Relaxed crystal structures

Sb2TeSe2 (C2/m), relaxed in rev-vdW-DF2:
{"group": "C2/m", "cell": {"a": 14.455, "b": 4.134, "c": 9.937, "beta": 97.44}, "sites": [["Sb", "4i", 0.1159, 0, 0.4561], ["Sb", "4i", 0.3029, 0, 0.8631], ["Te", "4i", 0.4825, 0, 0.7203], ["Se", "4i", 0.1267, 0, 0.9613], ["Se", "4i", 0.2734, 0, 0.3428]]}

As2TeS2 (C2/m), relaxed in rev-vdW-DF2:
{"group": "C2/m", "cell": {"a": 14.191, "b": 3.773, "c": 9.055, "beta": 96.53}, "sites": [["As", "4i", 0.1211, 0, 0.4403], ["As", "4i", 0.2968, 0, 0.8652], ["Te", "4i", 0.479, 0, 0.7261], ["S", "4i", 0.1434, 0, 0.9595], ["S", "4i", 0.2603, 0, 0.3306]]}

As2Se2S (C2/m), relaxed in rev-vdW-DF2:
{"group": "C2/m", "cell": {"a": 13.225, "b": 3.706, "c": 9.43, "beta": 95.61}, "sites": [["As", "4i", 0.1146, 0, 0.4379], ["As", "4i", 0.2991, 0, 0.8613], ["S", "4i", 0.4606, 0, 0.7055], ["Se", "4i", 0.1242, 0, 0.9633], ["Se", "4i", 0.2812, 0, 0.3403]]}

As2Se2S (C2/m), relaxed in rev-vdW-DF2:
{"group": "C2/m", "cell": {"a": 13.583, "b": 3.731, "c": 9.16, "beta": 95.73}, "sites": [["As", "4i", 0.1237, 0, 0.451], ["As", "4i", 0.3018, 0, 0.8601], ["Se", "4i", 0.4654, 0, 0.704], ["Se", "4i", 0.1257, 0, 0.9623], ["S", "4i", 0.2673, 0, 0.34]]}

Sb2TeS2 (C2/m), relaxed in rev-vdW-DF2:
{"group": "C2/m", "cell": {"a": 14.74, "b": 4.035, "c": 9.457, "beta": 98.41}, "sites": [["Sb", "4i", 0.1204, 0, 0.4627], ["Sb", "4i", 0.3037, 0, 0.8661], ["Te", "4i", 0.4832, 0, 0.7198], ["S", "4i", 0.1399, 0, 0.9533], ["S", "4i", 0.2619, 0, 0.341]]}

As2TeS2 (C2/m), relaxed in r2SCAN+rVV10:
{"group": "C2/m", "cell": {"a": 14.617, "b": 3.738, "c": 9.077, "beta": 95.93}, "sites": [["As", "4i", 0.1185, 0, 0.4315], ["As", "4i", 0.2958, 0, 0.8673], ["Te", "4i", 0.4777, 0, 0.7278], ["S", "4i", 0.1497, 0, 0.9531], ["S", "4i", 0.2534, 0, 0.3255]]}

As2Te2S (C2/m), relaxed in rev-vdW-DF2:
{"group": "C2/m", "cell": {"a": 14.676, "b": 3.936, "c": 9.295, "beta": 95.73}, "sites": [["As", "4i", 0.1341, 0, 0.4643], ["As", "4i", 0.3035, 0, 0.8538], ["Te", "4i", 0.4633, 0, 0.6948], ["Te", "4i", 0.1242, 0, 0.9574], ["S", "4i", 0.2598, 0, 0.3396]]}
